Relaxed structures: Pnma SrNbO3(100) on Pnma LaLuO3(100)

1 cell of SrNbO3(100) on 1 of LaLuO3(100), with [001] along [001]; the film is strained by +3.0% and +1.7% in the plane and −1.9% along its normal. The learned potential PET-MAD placed the film on the substrate, for up to three pairs of terminations. DFT then relaxed up to 6 Å on each side of the interface, with the rest of the substrate held and the rest of the film rigid, and the same atoms of each slab alone.

The interface (14 La, 14 Lu, 10 Nb, 72 O and 10 Sr atoms), relaxed in r2SCAN+rVV10:
120
Lattice="5.7778 0 0 0 8.2952 0 0 0 48" pbc="T T F"
O 3.693 0.135 7.123
O 3.691 4.013 7.124
O 0.62 2.074 7.668
La 2.971 6.224 7.766
Lu 5.632 0.097 8.021
Lu 5.629 4.053 8.02
La 2.863 2.075 8.126
O 5.24 6.221 8.176
O 1.671 4.697 9.161
O 1.673 7.745 9.16
O 4.712 0.478 9.845
O 4.71 3.668 9.844
O 2.211 2.074 10.628
La 0.128 6.221 10.614
Lu 2.869 0.005 10.925
Lu 2.869 4.143 10.927
O 3.552 6.222 11.181
La 5.707 2.074 11.286
O 1.131 4.659 12.133
O 1.131 7.784 12.133
O 4.02 0.511 12.761
O 4.02 3.636 12.761
La 2.809 6.221 13.647
O 0.673 2.074 13.655
Lu 0 0 13.937
Lu 0 4.148 13.937
La 2.969 2.074 14.226
O 5.105 6.221 14.218
O 1.758 4.659 15.111
O 1.758 7.784 15.111
O 4.647 0.511 15.74
O 4.647 3.636 15.74
O 2.216 2.074 16.633
La 0.08 6.221 16.625
Lu 2.889 0 16.915
Lu 2.889 4.148 16.915
La 5.698 2.074 17.204
O 3.562 6.221 17.196
O 1.131 4.659 18.09
O 1.131 7.784 18.09
O 4.02 0.511 18.718
O 4.02 3.636 18.718
O 0.673 2.074 19.611
La 2.809 6.221 19.603
Lu 0 0 19.893
Lu 0 4.148 19.893
La 2.969 2.074 20.182
O 5.105 6.221 20.174
O 1.758 4.659 21.068
O 1.758 7.784 21.068
O 4.642 0.508 21.691
O 4.643 3.64 21.692
O 2.213 2.074 22.612
La 0.076 6.22 22.592
Lu 2.885 4.151 22.87
Lu 2.885 8.291 22.869
La 5.678 2.072 23.168
O 3.559 6.221 23.2
O 1.141 4.658 24.054
O 1.141 7.784 24.053
O 4.04 0.526 24.633
O 4.038 3.624 24.636
O 0.606 2.073 25.64
La 2.845 6.218 25.622
Lu 5.759 4.166 25.825
Lu 5.758 8.274 25.824
La 2.943 2.072 26.11
O 5.139 6.22 26.082
O 1.8 4.449 26.992
O 1.8 7.99 26.99
O 4.486 0.389 27.544
O 4.488 3.757 27.546
Sr 5.733 6.218 28.643
O 2.562 2.072 28.699
Nb 2.885 4.17 28.714
O 3.146 6.22 28.747
Nb 2.885 8.271 28.712
Sr 5.754 2.072 28.89
O 1.252 4.31 29.87
O 1.252 8.13 29.868
O 4.125 0.126 30.277
O 4.125 4.019 30.279
O 0.164 2.072 31.488
Nb 5.764 4.156 31.491
Sr 2.896 6.22 31.453
O 5.609 6.22 31.508
Nb 5.764 8.284 31.49
Sr 2.868 2.072 31.553
O 1.601 4.255 32.697
O 1.601 8.185 32.695
O 4.483 0.116 33.031
O 4.484 4.029 33.033
Sr 5.761 6.219 34.224
Sr 0 2.072 34.297
O 2.723 2.073 34.252
Nb 2.881 4.147 34.261
O 3.038 6.221 34.271
Nb 2.879 8.293 34.259
O 1.279 4.263 35.49
O 1.276 8.177 35.487
O 4.166 0.111 35.812
O 4.166 4.033 35.815
Sr 2.804 2.07 36.829
Sr 2.894 6.218 36.809
O 0.106 2.073 37.109
Nb 0.021 4.151 37.116
O 5.713 6.221 37.13
Nb 0.021 8.291 37.115
O 1.888 4.199 38.066
O 1.888 8.236 38.064
O 5.183 0.032 39.177
O 5.181 4.114 39.175
O 3.22 2.071 39.341
O 3.297 6.219 39.382
Nb 3.216 4.154 39.48
Nb 3.218 8.287 39.477
Sr 0.621 6.223 39.833
Sr 0.65 2.075 39.906
O 1.997 4.144 40.843
O 1.996 8.288 40.839

The strained slab of Pnma SrNbO3(100) alone (10 Nb, 30 O and 10 Sr atoms), relaxed in r2SCAN+rVV10:
50
Lattice="5.7778 0 0 0 8.2952 0 0 0 26.88" pbc="T T F"
O 3.96 0.011 6.837
O 3.961 4.129 6.838
Sr 5.337 2.07 7.908
Sr 5.278 6.218 7.863
Nb 2.675 0.006 8.127
Nb 2.675 4.134 8.128
O 2.501 2.07 8.2
O 2.605 6.218 8.228
O 0.712 4.185 8.681
O 0.711 8.251 8.68
O 3.84 0.048 9.658
O 3.84 4.092 9.659
Nb 5.696 0.007 10.643
O 0.013 2.07 10.589
Nb 5.696 4.134 10.644
O 5.612 6.218 10.642
Sr 2.9 6.218 10.825
Sr 2.84 2.07 10.863
O 1.546 4.212 11.824
O 1.546 8.224 11.822
O 4.472 0.114 12.214
O 4.472 4.026 12.215
O 2.712 2.071 13.435
Nb 2.869 4.145 13.443
Sr 5.749 6.216 13.406
Nb 2.868 8.291 13.442
Sr 5.766 2.069 13.48
O 3.026 6.218 13.453
O 1.267 4.26 14.673
O 1.264 8.175 14.67
O 4.154 0.109 14.995
O 4.155 4.03 14.998
Sr 2.793 2.068 16.012
Sr 2.883 6.215 15.992
O 0.094 2.07 16.291
Nb 0.01 4.148 16.298
O 5.701 6.218 16.312
Nb 0.009 8.288 16.297
O 1.876 4.197 17.249
O 1.877 8.234 17.247
O 5.172 0.029 18.359
O 5.17 4.112 18.358
O 3.209 2.068 18.523
O 3.286 6.216 18.565
Nb 3.205 4.152 18.662
Nb 3.206 8.284 18.66
Sr 0.61 6.22 19.015
Sr 0.638 2.072 19.088
O 1.985 4.142 20.025
O 1.984 8.286 20.022

The strained slab of Pnma SrNbO3(100) alone (10 Nb, 30 O and 10 Sr atoms), relaxed in r2SCAN+rVV10:
50
Lattice="5.7778 0 0 0 8.2952 0 0 0 26.88" pbc="T T F"
Sr 1.067 6.222 6.807
O 3.663 6.217 7.039
Nb 3.797 0.076 7.238
O 3.666 2.075 7.195
Nb 3.797 4.08 7.239
O 5.682 4.166 7.194
O 5.681 8.282 7.191
O 2.175 4.259 8.34
O 2.174 8.182 8.335
Nb 0.183 0.041 9.221
Nb 0.187 4.112 9.225
O 0.193 6.221 9.268
O 0.281 2.076 9.38
Sr 2.929 2.076 9.595
Sr 3.161 6.227 9.629
O 4.434 4.081 10.65
O 4.436 0.073 10.65
O 1.444 4.201 10.973
O 1.448 8.242 10.972
Sr 0.221 2.074 12.129
Nb 3.103 0.002 12.167
O 2.946 2.076 12.179
Nb 3.102 4.15 12.166
Sr 0.206 6.222 12.203
O 3.26 6.223 12.156
O 4.706 0.114 13.395
O 4.707 4.036 13.393
O 1.817 4.267 13.72
O 1.818 8.179 13.721
O 0.074 6.223 14.841
Sr 3.196 2.076 14.912
O 0.332 2.076 15.036
Nb 0.217 4.182 14.954
Sr 3.093 6.224 14.995
Nb 0.217 8.265 14.953
O 4.305 4.166 16.09
O 4.306 8.279 16.088
O 1.452 4.392 16.526
O 1.452 8.046 16.527
O 3.007 2.07 17.444
Sr 0.418 2.078 17.759
Nb 3.145 4.187 17.783
O 3.264 6.224 17.785
Nb 3.144 8.275 17.781
Sr 0.284 6.232 18.053
O 4.667 0.313 18.855
O 4.663 3.828 18.855
O 1.909 0.303 19.172
O 1.912 3.84 19.169
Sr 3.339 2.075 20.077
